Relaxed surfaces of WNO3H4 (P-4m2)

Miller indices refer to the conventional cell with roughly a = 4.0 Å, c = 4.0 Å. A slab's termination, or an adsorbate's site, needn't be the most stable one. Unless it was free, the lattice is the bulk crystal's, which may come from another functional.

A (112) slab (28 H, 7 N, 21 O and 7 W atoms), relaxed in r2SCAN:
63
Lattice="5.6408 0 0 0 6.8595 0 0 0 26.0148" pbc="T T F"
H 5.295 6.155 6.012
H 5.345 4.568 6.405
O 0.092 2.437 6.841
N 5.265 5.506 6.79
H 0.481 5.653 7.321
H 3.771 5.618 7.655
O 2.92 5.609 8.2
W 0.106 1.934 8.494
H 2.751 4.168 8.831
O 1.549 0.941 8.905
O 4.308 0.931 8.914
H 2.773 2.438 9.058
N 2.906 3.349 9.488
O 0.082 3.335 9.658
H 3.872 3.431 9.804
W 2.94 6.613 9.879
H 2.314 3.414 10.32
O 1.502 5.587 10.595
O 4.321 5.57 10.624
H 4.874 1.283 10.926
H 0.536 0.229 11.059
O 2.919 0.989 11.366
N 0.074 1.054 11.444
W 0.091 4.49 11.432
H 0.711 1.857 11.521
O 1.527 3.266 12.149
O 4.323 3.278 12.203
H 2.314 5.731 12.203
H 5.373 0.861 12.392
H 3.479 4.732 12.803
W 2.918 2.123 13.007
O 0.105 5.552 13.007
N 2.905 5.552 13.007
H 3.479 6.373 13.211
H 5.373 3.384 13.623
O 4.323 0.968 13.812
H 2.314 5.373 13.812
O 1.527 0.979 13.865
H 0.711 2.388 14.493
N 0.074 3.192 14.571
O 2.919 3.257 14.649
W 0.091 6.615 14.583
H 0.536 4.016 14.955
H 4.874 2.962 15.089
O 1.502 5.518 15.42
O 4.321 5.535 15.391
H 2.314 0.831 15.694
W 2.94 4.491 16.136
H 3.872 0.814 16.211
O 0.082 0.91 16.357
N 2.906 0.896 16.527
H 2.773 1.808 16.957
O 1.549 3.305 17.11
O 4.308 3.314 17.101
H 2.751 0.078 17.184
W 0.106 2.312 17.521
O 2.92 5.496 17.815
H 3.771 5.487 18.36
H 0.481 5.452 18.694
O 0.092 1.808 19.173
N 5.265 5.599 19.224
H 5.345 6.536 19.61
H 5.295 4.949 20.003

A (100) slab (12 H, 3 N, 9 O and 3 W atoms), relaxed in r2SCAN with the first 9 atoms held:
27
Lattice="3.9032 0 0 0 3.9886 0 0 0 25.5365" pbc="T T F"
H 2.549 1.994 11.359
O 0.011 0 12.183
H 1.355 1.169 12.183
N 1.952 1.994 12.183
H 1.355 2.819 12.183
H 2.549 1.994 13.008
W 0 0 14.178
O 1.952 0 14.178
O 3.892 1.994 14.178
H 2.392 1.994 7.048
N 1.829 1.994 7.888
H 1.211 1.145 7.961
H 1.211 2.844 7.961
O 0.073 0 8.328
H 2.475 1.994 8.686
O 1.952 0 10.208
W 3.871 0 10.157
O 3.859 1.994 10.173
H 2.725 1.994 15.498
H 1.41 1.174 16.092
H 1.41 2.814 16.092
O 0.004 0 16.2
N 1.993 1.994 16.216
H 2.403 1.994 17.151
W 0.015 0 18.066
O 0.008 1.994 18.242
O 1.964 0 18.267

A (110) slab (16 H, 4 N, 12 O and 4 W atoms), relaxed in r2SCAN:
36
Lattice="3.9032 0 0 0 5.6408 0 0 0 26.0216" pbc="T T F"
H 1.95 5.139 6.576
H 1.111 0.91 7.174
H 2.794 0.906 7.173
O 0.004 2.01 7.24
N 1.952 0.241 7.265
H 1.951 5.467 8.197
O 1.955 2.684 8.893
W 3.901 2.616 8.981
O 0.01 4.144 10.091
O 0.007 1.235 10.181
H 1.55 3.363 10.995
H 2.362 1.916 11.075
N 1.942 2.662 11.616
W 0.008 5.468 11.603
O 1.958 5.473 11.58
H 1.211 2.25 12.199
H 2.646 3.116 12.204
O 0.013 1.228 13.03
O 3.89 4.048 12.991
H 1.257 0.295 13.818
H 2.692 5.071 13.823
W 3.895 2.647 14.419
O 1.946 2.652 14.441
N 1.962 5.483 14.405
H 1.541 4.736 14.946
H 2.353 0.542 15.026
O 3.896 4.055 15.841
O 3.893 1.324 15.93
W 0.002 5.436 17.041
O 1.948 5.504 17.128
H 1.952 2.646 17.824
N 1.951 3.061 18.756
H 1.109 3.726 18.849
H 2.792 3.731 18.848
O 3.899 4.83 18.781
H 1.953 2.318 19.446

A (210) slab (24 H, 6 N, 18 O and 6 W atoms), relaxed in r2SCAN with the first 19 atoms held:
54
Lattice="3.9032 0 0 0 8.9189 0 0 0 26.1804" pbc="T T F"
H 1.355 3.722 11.306
H 2.549 4.828 11.675
O 0.011 2.676 11.829
W 0 7.135 11.829
O 1.952 7.135 11.829
H 2.549 0.523 11.984
H 1.355 1.63 12.352
N 1.952 0.892 12.721
O 3.892 5.351 12.721
H 1.355 0.154 13.09
H 2.549 1.261 13.459
W 0 3.568 13.613
O 1.952 3.568 13.613
O 0.011 8.027 13.613
H 2.549 5.874 13.767
H 1.355 6.981 14.136
O 3.892 1.784 14.505
N 1.952 6.243 14.505
H 1.355 5.505 14.874
H 1.964 8.364 6.235
O 0.04 5.991 6.914
N 1.931 8.242 7.241
H 1.868 7.237 7.422
H 1.108 8.755 7.647
H 2.772 8.684 7.681
O 3.902 0.769 8.391
O 1.944 5.243 8.459
W 3.785 5.237 8.479
O 0.005 3.443 9.031
W 0.044 1.603 9.957
O 0.008 6.299 9.999
O 1.958 1.699 10.052
H 2.591 3.935 10.271
H 1.483 5.164 10.478
N 1.992 4.418 10.935
O 0.009 8.883 10.973
H 2.508 6.657 15.247
W 3.893 0.078 15.334
O 1.944 0.056 15.394
O 3.893 4.349 15.517
H 2.117 2.951 16.069
O 3.844 7.304 16.456
W 0.172 5.548 16.907
N 2.005 2.643 17.034
H 1.127 2.066 17.117
O 0.036 0.91 17.19
O 1.984 5.467 17.192
H 2.801 1.995 17.262
H 2.005 3.475 17.623
H 0.488 0.34 17.868
H 2.282 8.073 18.134
N 1.651 8.338 18.887
H 1.359 7.472 19.329
H 2.217 8.839 19.563

A (100) slab (36 H, 9 N, 27 O and 9 W atoms), relaxed in r2SCAN with the first 27 atoms held:
81
Lattice="5.5807 0 0 -2.609 8.3691 0 0 0 25.5365" pbc="T T F"
H 0.478 2.363 11.359
H 3.329 5.153 11.359
H 0.599 7.942 11.359
N 2.79 0 12.183
H 2.962 1.004 12.183
H 4.634 2.64 12.183
N 0.06 2.79 12.183
O 2.858 2.782 12.183
H 0.232 3.793 12.183
H 1.904 5.429 12.183
O 0.129 5.572 12.183
N 2.911 5.579 12.183
H 3.083 6.583 12.183
H -0.826 8.219 12.183
O -2.601 8.361 12.183
H 0.478 2.363 13.008
H 3.329 5.153 13.008
H 0.599 7.942 13.008
W 0 0 14.178
O 1.418 1.403 14.178
O 4.216 1.395 14.178
W 2.851 2.79 14.178
O 1.486 4.185 14.178
O 4.268 4.192 14.178
W 0.121 5.579 14.178
O -1.244 6.974 14.178
O 1.539 6.982 14.178
H 0.369 2.471 7.05
H 0.49 8.055 7.046
H 3.223 5.262 7.051
N 2.705 0.087 7.886
N -0.025 2.876 7.888
N 2.827 5.666 7.888
H 2.879 1.124 7.961
H 4.516 2.724 7.962
H 0.15 3.912 7.96
H 1.788 5.514 7.961
H 3.001 6.702 7.962
H -0.943 8.304 7.961
O 2.902 2.737 8.327
O 0.171 5.528 8.328
O -2.558 8.317 8.328
H 0.427 2.415 8.687
H 3.277 5.205 8.688
H 0.549 7.994 8.684
W 5.559 0.022 10.157
O 1.396 1.426 10.172
O 4.217 1.394 10.208
W 2.829 2.812 10.158
O 1.487 4.183 10.207
O 4.246 4.215 10.172
W 0.099 5.602 10.157
O -1.243 6.973 10.208
O 1.516 7.005 10.172
H 0.603 2.232 15.499
H 3.453 5.023 15.497
H 0.724 7.812 15.498
H 3.006 0.958 16.092
H 4.678 2.608 16.091
H 0.278 3.748 16.091
H 1.948 5.397 16.092
H 3.128 6.538 16.092
H -0.781 8.185 16.091
N 0.093 2.758 16.216
O 2.856 2.785 16.202
N 2.944 5.548 16.216
O 0.126 5.575 16.202
N 0.214 8.337 16.216
O -2.604 8.365 16.202
H 0.376 2.465 17.152
H 3.229 5.253 17.151
H 0.499 8.043 17.151
W 2.862 2.778 18.067
W 0.132 5.568 18.068
W -2.598 8.357 18.068
O 1.432 1.388 18.247
O -1.298 4.178 18.246
O 1.553 6.968 18.246
O 4.225 1.386 18.265
O 1.495 4.175 18.264
O -1.235 6.965 18.264
